Relaxed structures from a DFT study of SiH3Cl adsorbed on bare CoSi2(111), ending in a Si-Co-Si trilayer

They can include metastable forms and reference structures, such as a clean host or a free molecule. Learned potentials proposed many of the starting structures, and made any amorphous part.

A slab (ClCo27H3Si55), relaxed in r2SCAN+rVV10 with the first 27 atoms held:
86
Lattice="11.2586 0 0 -5.6293 9.7502 0 0 0 25" pbc="T T F"
Si 0 0 5
Si 3.753 0 5
Si 7.506 0 5
Si -1.876 3.25 5
Si 1.876 3.25 5
Si 5.629 3.25 5
Si -3.753 6.5 5
Si 0 6.5 5
Si 3.753 6.5 5
Co 0 2.167 5.766
Co 3.753 2.167 5.766
Co 7.506 2.167 5.766
Co -1.876 5.417 5.766
Co 1.876 5.417 5.766
Co 5.629 5.417 5.766
Co -3.753 8.667 5.766
Co 0 8.667 5.766
Co 3.753 8.667 5.766
Si 1.876 1.083 6.532
Si 5.629 1.083 6.532
Si 9.382 1.083 6.532
Si 0 4.333 6.532
Si 3.753 4.333 6.532
Si 7.506 4.333 6.532
Si -1.876 7.583 6.532
Si 1.876 7.583 6.532
Si 5.629 7.583 6.532
Si 0.005 2.163 8.041
Si 3.76 2.164 8.041
Si 7.512 2.161 8.041
Si -1.87 5.412 8.043
Si 1.883 5.414 8.041
Si 5.634 5.413 8.042
Si -3.747 8.665 8.043
Si 0.009 8.666 8.042
Si 3.757 8.665 8.041
Co 1.882 1.082 8.843
Co 5.636 1.081 8.845
Co 9.387 1.08 8.844
Co 0.007 4.33 8.844
Co 3.759 4.33 8.845
Co 7.511 4.327 8.842
Co -1.868 7.582 8.841
Co 1.883 7.581 8.845
Co 5.632 7.582 8.842
Si -1.87 3.247 9.635
Si 1.882 3.248 9.637
Si 5.634 3.247 9.638
Si -3.748 6.497 9.621
Si 0.007 6.497 9.634
Si 3.758 6.497 9.638
Si -5.624 9.748 9.634
Si -1.87 9.749 9.633
Si 1.882 9.747 9.639
Si 1.888 1.08 11.138
Si 5.642 1.078 11.14
Si 9.393 1.077 11.14
Si 0.013 4.327 11.139
Si 3.765 4.328 11.14
Si 7.517 4.325 11.138
Si -1.862 7.579 11.138
Si 1.889 7.578 11.14
Si 5.639 7.578 11.138
Co -1.866 3.245 11.931
Co 1.887 3.245 11.933
Co 5.64 3.245 11.934
Co -3.742 6.495 11.91
Co 0.011 6.495 11.93
Co 3.764 6.496 11.934
Co -5.619 9.746 11.929
Co -1.866 9.746 11.928
Co 1.887 9.745 11.934
Si 0.008 2.164 12.59
Si 3.76 2.163 12.591
Si 7.514 2.164 12.594
Si -1.871 5.415 12.577
Si 1.884 5.414 12.591
Si 5.64 5.415 12.584
Si -3.745 8.662 12.574
Si 0.006 8.663 12.592
Si 3.762 8.664 12.593
H -2.304 7.368 15.259
H 6.528 7.391 15.44
H 7.729 5.28 15.496
Si -3.485 6.712 15.865
Cl -3.325 6.861 17.908

A slab (ClCo27H3Si55), relaxed in r2SCAN+rVV10 with the first 27 atoms held:
86
Lattice="11.2586 0 0 -5.6293 9.7502 0 0 0 25" pbc="T T F"
Si 0 0 5
Si 3.753 0 5
Si 7.506 0 5
Si -1.876 3.25 5
Si 1.876 3.25 5
Si 5.629 3.25 5
Si -3.753 6.5 5
Si 0 6.5 5
Si 3.753 6.5 5
Co 0 2.167 5.766
Co 3.753 2.167 5.766
Co 7.506 2.167 5.766
Co -1.876 5.417 5.766
Co 1.876 5.417 5.766
Co 5.629 5.417 5.766
Co -3.753 8.667 5.766
Co 0 8.667 5.766
Co 3.753 8.667 5.766
Si 1.876 1.083 6.532
Si 5.629 1.083 6.532
Si 9.382 1.083 6.532
Si 0 4.333 6.532
Si 3.753 4.333 6.532
Si 7.506 4.333 6.532
Si -1.876 7.583 6.532
Si 1.876 7.583 6.532
Si 5.629 7.583 6.532
Si 0.002 2.194 8.035
Si 3.742 2.172 8.036
Si 7.521 2.172 8.033
Si -1.864 5.402 8.039
Si 1.875 5.41 8.034
Si 5.624 5.402 8.042
Si -3.746 8.674 8.046
Si -0.002 8.66 8.04
Si 3.758 8.665 8.043
Co 5.634 1.085 8.824
Co 9.398 1.093 8.826
Co 7.51 4.325 8.84
Co 1.869 7.574 8.844
Co 5.64 7.576 8.834
Co 1.865 1.107 8.85
Co 0.02 4.341 8.883
Co 3.735 4.32 8.869
Co -1.866 7.57 8.852
Si 3.753 0.004 9.553
Si 7.515 0.005 9.562
Si -1.868 3.255 9.644
Si 5.633 3.26 9.627
Si 3.757 6.497 9.603
Si 7.51 6.49 9.634
Si 5.63 9.746 9.626
Si 1.872 3.248 9.71
Si 0.006 6.501 9.678
Si 1.859 1.098 11.14
Si 5.646 1.123 11.099
Si 9.393 1.087 11.107
Si 7.507 4.322 11.125
Si -1.862 7.556 11.146
Si 1.881 7.624 11.122
Si 5.64 7.569 11.123
Si 0.022 4.349 11.174
Si 3.749 4.327 11.155
Co 7.509 0.032 11.843
Co -1.883 9.746 11.818
Co -1.855 3.262 11.948
Co 5.626 3.262 11.94
Co -3.739 6.492 11.938
Co 3.742 6.506 11.891
Co 5.635 9.733 11.926
Co 1.87 3.213 12.09
Co 0.022 6.512 12.082
Si 3.819 2.104 12.512
Si -3.751 8.65 12.546
Si 3.745 8.674 12.545
Si -0.003 8.757 12.511
Si -0.081 2.091 12.576
Si 7.518 2.183 12.577
Si -1.907 5.396 12.579
Si 5.636 5.438 12.583
Si 1.915 5.474 12.563
Si 0.028 7.026 14.242
H -0.047 8.718 14.176
Cl 1.937 4.124 14.289
H 1.256 7.048 15.081
H -1.145 6.921 15.152

A slab (ClCo27H3Si55), relaxed in r2SCAN+rVV10 with the first 27 atoms held:
86
Lattice="11.2586 0 0 -5.6293 9.7502 0 0 0 25" pbc="T T F"
Si 0 0 5
Si 3.753 0 5
Si 7.506 0 5
Si -1.876 3.25 5
Si 1.876 3.25 5
Si 5.629 3.25 5
Si -3.753 6.5 5
Si 0 6.5 5
Si 3.753 6.5 5
Co 0 2.167 5.766
Co 3.753 2.167 5.766
Co 7.506 2.167 5.766
Co -1.876 5.417 5.766
Co 1.876 5.417 5.766
Co 5.629 5.417 5.766
Co -3.753 8.667 5.766
Co 0 8.667 5.766
Co 3.753 8.667 5.766
Si 1.876 1.083 6.532
Si 5.629 1.083 6.532
Si 9.382 1.083 6.532
Si 0 4.333 6.532
Si 3.753 4.333 6.532
Si 7.506 4.333 6.532
Si -1.876 7.583 6.532
Si 1.876 7.583 6.532
Si 5.629 7.583 6.532
Si -0.015 2.164 8.039
Si 3.761 2.157 8.046
Si 7.532 2.152 8.035
Si -1.875 5.401 8.033
Si 1.874 5.429 8.043
Si 5.63 5.414 8.043
Si -3.752 8.671 8.04
Si 0.015 8.674 8.037
Si 3.752 8.672 8.034
Co -0.002 4.335 8.84
Co 3.749 4.328 8.834
Co 7.513 4.314 8.828
Co -1.871 7.579 8.824
Co 5.631 7.595 8.843
Co 1.867 1.081 8.852
Co 5.664 1.082 8.851
Co 9.386 1.063 8.883
Co 1.88 7.606 8.868
Si -1.869 3.241 9.645
Si 1.873 3.252 9.634
Si 5.632 3.251 9.627
Si 0.014 6.493 9.627
Si 3.754 6.498 9.6
Si 7.511 6.489 9.562
Si -1.866 9.749 9.553
Si 7.514 0.005 9.71
Si -5.624 9.745 9.677
Si 1.858 1.085 11.144
Si 5.663 1.092 11.141
Si 0.003 4.338 11.125
Si 3.749 4.332 11.122
Si 7.515 4.322 11.109
Si -1.838 7.549 11.1
Si 5.673 7.561 11.121
Si 9.396 1.057 11.173
Si 1.886 7.591 11.154
Co 3.763 0.008 11.818
Co -3.718 6.483 11.843
Co 1.872 3.243 11.937
Co 9.391 3.226 11.948
Co 5.621 3.254 11.929
Co 0.022 6.497 11.94
Co 3.773 6.507 11.889
Co 7.487 0.024 12.091
Co 5.637 9.726 12.082
Si 3.743 2.173 12.546
Si 5.645 5.421 12.545
Si -3.666 8.626 12.512
Si -0.081 8.641 12.512
Si 0.006 2.204 12.578
Si 7.488 2.275 12.579
Si -1.863 5.399 12.578
Si 1.898 5.4 12.581
Si 3.79 8.605 12.56
H -3.68 8.684 14.178
Si -5.18 9.465 14.243
Cl 2.615 9.259 14.291
H 5.482 8.39 15.08
H 0.944 0.783 15.152

A slab (ClCo27H3Si55), relaxed in rev-vdW-DF2 with the first 27 atoms held:
86
Lattice="11.3464 0 0 -5.6732 9.8263 0 0 0 25.195" pbc="T T F"
Si 0 0 5.039
Si 3.782 0 5.039
Si 7.564 0 5.039
Si -1.891 3.275 5.039
Si 1.891 3.275 5.039
Si 5.673 3.275 5.039
Si -3.782 6.551 5.039
Si 0 6.551 5.039
Si 3.782 6.551 5.039
Co 0 2.184 5.811
Co 3.782 2.184 5.811
Co 7.565 2.184 5.811
Co -1.891 5.459 5.811
Co 1.891 5.459 5.811
Co 5.673 5.459 5.811
Co -3.782 8.735 5.811
Co 0 8.735 5.811
Co 3.782 8.735 5.811
Si 1.891 1.091 6.583
Si 5.673 1.091 6.583
Si 9.455 1.091 6.583
Si 0 4.367 6.583
Si 3.782 4.367 6.583
Si 7.564 4.367 6.583
Si -1.891 7.642 6.583
Si 1.891 7.642 6.583
Si 5.673 7.642 6.583
Si 0.005 2.18 8.101
Si 3.784 2.177 8.101
Si 7.568 2.181 8.103
Si -1.887 5.456 8.103
Si 1.894 5.453 8.105
Si 5.678 5.455 8.104
Si -3.776 8.735 8.101
Si 0 8.734 8.103
Si 3.788 8.734 8.105
Co 1.894 1.089 8.919
Co 5.676 1.09 8.916
Co 9.461 1.09 8.917
Co 0.004 4.362 8.917
Co 3.786 4.359 8.914
Co 7.569 4.364 8.918
Co -1.889 7.641 8.916
Co 1.893 7.641 8.913
Co 5.682 7.643 8.914
Si 7.568 -0.001 9.721
Si -1.887 3.272 9.729
Si 1.894 3.272 9.73
Si 5.678 3.272 9.727
Si -3.777 6.548 9.727
Si 0.002 6.547 9.719
Si 3.787 6.547 9.706
Si -5.669 9.825 9.73
Si -1.888 9.824 9.73
Si 1.899 1.087 11.235
Si 5.68 1.086 11.232
Si 9.465 1.087 11.233
Si 0.008 4.359 11.232
Si 3.791 4.357 11.23
Si 7.574 4.361 11.233
Si -1.884 7.639 11.232
Si 1.898 7.638 11.231
Si 5.686 7.64 11.23
Co -1.883 3.27 12.043
Co 1.899 3.271 12.046
Co 5.68 3.269 12.041
Co -3.774 6.547 12.041
Co 0.006 6.546 12.029
Co 3.79 6.545 12.009
Co -5.666 9.821 12.046
Co -1.885 9.822 12.044
Co 1.898 9.822 12.031
Si 0.003 2.181 12.736
Si 3.787 2.182 12.736
Si 7.569 2.18 12.73
Si -1.886 5.456 12.729
Si 1.896 5.461 12.716
Si 5.676 5.457 12.712
Si -3.778 8.73 12.736
Si 0.005 8.73 12.727
Si 3.783 8.728 12.718
H 3.881 5.03 15.615
H 5.094 7.157 15.649
Cl 2.209 7.388 15.938
Si 3.988 6.368 16.256
H 4.175 6.238 17.725

A slab (ClCo27H3Si55), relaxed in vdW-DF2 with the first 27 atoms held:
86
Lattice="11.6053 0 0 -5.8027 10.0505 0 0 0 25.77" pbc="T T F"
Si 0 0 5.154
Si 3.869 0 5.154
Si 7.737 0 5.154
Si -1.934 3.35 5.154
Si 1.934 3.35 5.154
Si 5.802 3.35 5.154
Si -3.869 6.7 5.154
Si 0 6.7 5.154
Si 3.869 6.7 5.154
Co 0 2.234 5.944
Co 3.869 2.234 5.944
Co 7.737 2.234 5.944
Co -1.934 5.584 5.944
Co 1.934 5.584 5.944
Co 5.802 5.584 5.944
Co -3.869 8.934 5.944
Co 0 8.934 5.944
Co 3.869 8.934 5.944
Si 1.934 1.116 6.733
Si 5.802 1.116 6.733
Si 9.671 1.116 6.733
Si 0 4.466 6.733
Si 3.869 4.466 6.733
Si 7.737 4.466 6.733
Si -1.934 7.817 6.733
Si 1.934 7.817 6.733
Si 5.802 7.817 6.733
Si 0.007 2.228 8.28
Si 3.873 2.226 8.28
Si 7.742 2.229 8.281
Si -1.929 5.58 8.281
Si 1.939 5.578 8.283
Si 5.809 5.58 8.282
Si -3.861 8.932 8.28
Si 0.003 8.931 8.281
Si 3.875 8.931 8.283
Co 1.939 1.113 9.127
Co 5.807 1.113 9.125
Co 9.678 1.114 9.126
Co 0.005 4.461 9.125
Co 3.874 4.459 9.123
Co 7.743 4.463 9.126
Co -1.93 7.814 9.125
Co 1.938 7.814 9.122
Co 5.811 7.815 9.123
Si -1.929 3.346 9.971
Si 1.939 3.345 9.971
Si 5.808 3.345 9.969
Si -3.863 6.697 9.969
Si 0.004 6.696 9.962
Si 3.874 6.696 9.952
Si -5.797 10.047 9.971
Si -1.929 10.047 9.972
Si 1.939 10.048 9.965
Si 1.946 1.109 11.503
Si 5.813 1.108 11.501
Si 9.684 1.109 11.502
Si 0.011 4.457 11.501
Si 3.881 4.455 11.498
Si 7.749 4.458 11.502
Si -1.923 7.811 11.501
Si 1.945 7.81 11.501
Si 5.817 7.811 11.499
Co -1.924 3.342 12.328
Co 1.945 3.342 12.329
Co 5.813 3.34 12.325
Co -3.857 6.694 12.326
Co 0.008 6.693 12.316
Co 3.88 6.692 12.302
Co -5.792 10.044 12.329
Co -1.924 10.044 12.329
Co 1.944 10.044 12.32
Si 1.939 5.582 13.042
Si 5.808 5.579 13.041
Si 3.872 8.928 13.046
Si 0.004 2.23 13.059
Si 3.875 2.23 13.06
Si 7.743 2.228 13.056
Si -1.928 5.579 13.055
Si -3.863 8.928 13.06
Si 0.007 8.928 13.056
H 4.061 5.223 16.146
H 5.134 7.401 16.2
Cl 2.23 7.471 16.46
Si 4.084 6.549 16.792
H 4.27 6.421 18.249

A slab (ClCo27H3Si55), relaxed in rev-vdW-DF2 with the first 27 atoms held:
86
Lattice="11.3464 0 0 -5.6732 9.8263 0 0 0 25.195" pbc="T T F"
Si 0 0 5.039
Si 3.782 0 5.039
Si 7.564 0 5.039
Si -1.891 3.275 5.039
Si 1.891 3.275 5.039
Si 5.673 3.275 5.039
Si -3.782 6.551 5.039
Si 0 6.551 5.039
Si 3.782 6.551 5.039
Co 0 2.184 5.811
Co 3.782 2.184 5.811
Co 7.565 2.184 5.811
Co -1.891 5.459 5.811
Co 1.891 5.459 5.811
Co 5.673 5.459 5.811
Co -3.782 8.735 5.811
Co 0 8.735 5.811
Co 3.782 8.735 5.811
Si 1.891 1.091 6.583
Si 5.673 1.091 6.583
Si 9.455 1.091 6.583
Si 0 4.367 6.583
Si 3.782 4.367 6.583
Si 7.564 4.367 6.583
Si -1.891 7.642 6.583
Si 1.891 7.642 6.583
Si 5.673 7.642 6.583
Si -0.015 2.18 8.102
Si 3.788 2.174 8.109
Si 7.593 2.167 8.096
Si -1.891 5.442 8.095
Si 1.888 5.472 8.105
Si 5.672 5.455 8.105
Si -3.781 8.739 8.103
Si 0.017 8.745 8.098
Si 3.781 8.739 8.095
Co 1.879 1.089 8.927
Co 5.709 1.093 8.923
Co 7.57 4.345 8.899
Co -0.002 4.368 8.912
Co 3.776 4.36 8.906
Co -1.884 7.638 8.892
Co 1.895 7.667 8.941
Co 5.675 7.654 8.911
Co 9.46 1.07 8.959
Si -3.776 6.538 9.645
Si -1.879 9.825 9.638
Si -1.885 3.265 9.732
Si 1.887 3.278 9.723
Si 5.674 3.278 9.717
Si 0.015 6.543 9.711
Si 3.783 6.548 9.69
Si 7.572 0.006 9.798
Si -5.668 9.818 9.768
Si 1.864 1.09 11.242
Si 5.702 1.103 11.232
Si 0.001 4.373 11.217
Si 3.774 4.37 11.215
Si 7.571 4.36 11.201
Si -1.848 7.606 11.184
Si 5.718 7.616 11.207
Si 1.895 7.652 11.247
Si 9.468 1.063 11.271
Co 3.788 0.009 11.92
Co -3.745 6.538 11.945
Co 1.884 3.268 12.044
Co 5.659 3.284 12.037
Co 0.023 6.546 12.044
Co 3.799 6.559 11.995
Co 9.462 3.252 12.053
Co 7.537 0.03 12.188
Co 5.676 9.794 12.196
Si -3.691 8.694 12.636
Si -0.087 8.706 12.648
Si 0.003 2.221 12.708
Si 3.77 2.19 12.681
Si 7.541 2.297 12.71
Si -1.88 5.445 12.713
Si 1.913 5.444 12.723
Si 5.688 5.47 12.685
Si 3.811 8.669 12.68
H -3.721 8.784 14.33
Cl 2.614 9.353 14.42
Si -5.254 9.501 14.379
H 5.512 8.38 15.184
H 0.841 0.76 15.32

A slab (ClCo27H3Si55), relaxed in vdW-DF2 with the first 27 atoms held:
86
Lattice="11.6053 0 0 -5.8027 10.0505 0 0 0 25.77" pbc="T T F"
Si 0 0 5.154
Si 3.869 0 5.154
Si 7.737 0 5.154
Si -1.934 3.35 5.154
Si 1.934 3.35 5.154
Si 5.802 3.35 5.154
Si -3.869 6.7 5.154
Si 0 6.7 5.154
Si 3.869 6.7 5.154
Co 0 2.234 5.944
Co 3.869 2.234 5.944
Co 7.737 2.234 5.944
Co -1.934 5.584 5.944
Co 1.934 5.584 5.944
Co 5.802 5.584 5.944
Co -3.869 8.934 5.944
Co 0 8.934 5.944
Co 3.869 8.934 5.944
Si 1.934 1.116 6.733
Si 5.802 1.116 6.733
Si 9.671 1.116 6.733
Si 0 4.466 6.733
Si 3.869 4.466 6.733
Si 7.737 4.466 6.733
Si -1.934 7.817 6.733
Si 1.934 7.817 6.733
Si 5.802 7.817 6.733
Si -0.011 2.232 8.277
Si 3.865 2.222 8.291
Si 7.777 2.211 8.282
Si -1.935 5.565 8.274
Si 1.932 5.596 8.284
Si 5.804 5.583 8.287
Si -3.859 8.935 8.282
Si 0.019 8.948 8.28
Si 3.874 8.933 8.274
Co 1.914 1.109 9.141
Co 5.833 1.126 9.124
Co 7.742 4.443 9.107
Co -0.003 4.469 9.118
Co 3.862 4.462 9.114
Co -1.921 7.81 9.094
Co 1.941 7.84 9.146
Co 5.812 7.831 9.12
Co 9.694 1.087 9.179
Si -3.857 6.687 9.881
Si 0.019 6.69 9.942
Si 3.872 6.7 9.928
Si -1.922 10.048 9.867
Si 7.743 0.009 10.015
Si -1.927 3.341 9.966
Si 1.931 3.353 9.959
Si 5.802 3.356 9.953
Si -5.792 10.033 10.047
Si -1.865 7.774 11.442
Si 1.904 1.109 11.516
Si 5.823 1.132 11.491
Si 0.005 4.472 11.481
Si 3.86 4.474 11.484
Si 7.75 4.455 11.471
Si 1.947 7.828 11.513
Si 5.862 7.782 11.472
Si 9.711 1.068 11.556
Co 3.872 0.004 12.201
Co -3.812 6.688 12.231
Co 1.928 3.338 12.326
Co 9.686 3.317 12.333
Co 5.787 3.363 12.317
Co 0.04 6.687 12.321
Co 3.897 6.717 12.281
Co 7.709 0.033 12.402
Co 5.827 9.996 12.562
Si 3.86 2.242 12.998
Si 0.008 2.268 13.024
Si 7.707 2.355 13.018
Si -1.913 5.565 13.03
Si 1.969 5.563 13.047
Si 5.824 5.597 13.008
Si -3.76 8.881 12.956
Si -0.093 8.9 12.96
Si 3.889 8.875 13.015
H -3.79 8.976 14.714
Cl 2.733 9.486 14.848
Si -5.27 9.687 14.799
H 5.713 8.614 15.612
H 0.94 0.749 15.695
